Relaxed crystal structures

Ti2CO (C2/m), relaxed in r2SCAN:
{"group": "C2/m", "cell": {"a": 5.321, "b": 9.067, "c": 5.28, "beta": 110.05}, "sites": [["C", "2a", 0, 0, 0], ["C", "4h", 0, 0.1683, 0.5], ["O", "4g", 0, 0.3348, 0], ["O", "2d", 0, 0.5, 0.5], ["Ti", "4i", 0.2224, 0, 0.7489], ["Ti", "8j", 0.2388, 0.1683, 0.2639]]}

V2CO (R-3m), relaxed in r2SCAN:
{"group": "R-3m", "cell": {"a": 2.949, "c": 14.76}, "sites": [["C", "3a", 0, 0, 0], ["O", "3b", 0, 0, 0.5], ["V", "6c", 0, 0, 0.2615]]}

V2CO (R-3m), no spin, relaxed in r2SCAN:
{"group": "R-3m", "cell": {"a": 2.948, "c": 14.588}, "sites": [["C", "3a", 0, 0, 0], ["O", "3b", 0, 0, 0.5], ["V", "6c", 0, 0, 0.263]]}

Ti2CO (C2/m), relaxed in r2SCAN:
{"group": "C2/m", "cell": {"a": 5.3, "b": 15.109, "c": 5.311, "beta": 110.35}, "sites": [["C", "2a", 0, 0, 0], ["C", "4g", 0, 0.3988, 0], ["C", "4h", 0, 0.2993, 0.5], ["O", "4g", 0, 0.1996, 0], ["O", "4h", 0, 0.0995, 0.5], ["O", "2d", 0, 0.5, 0.5], ["Ti", "4i", 0.2491, 0, 0.7764], ["Ti", "8j", 0.2661, 0.1995, 0.7366], ["Ti", "8j", 0.2374, 0.4001, 0.7624]]}
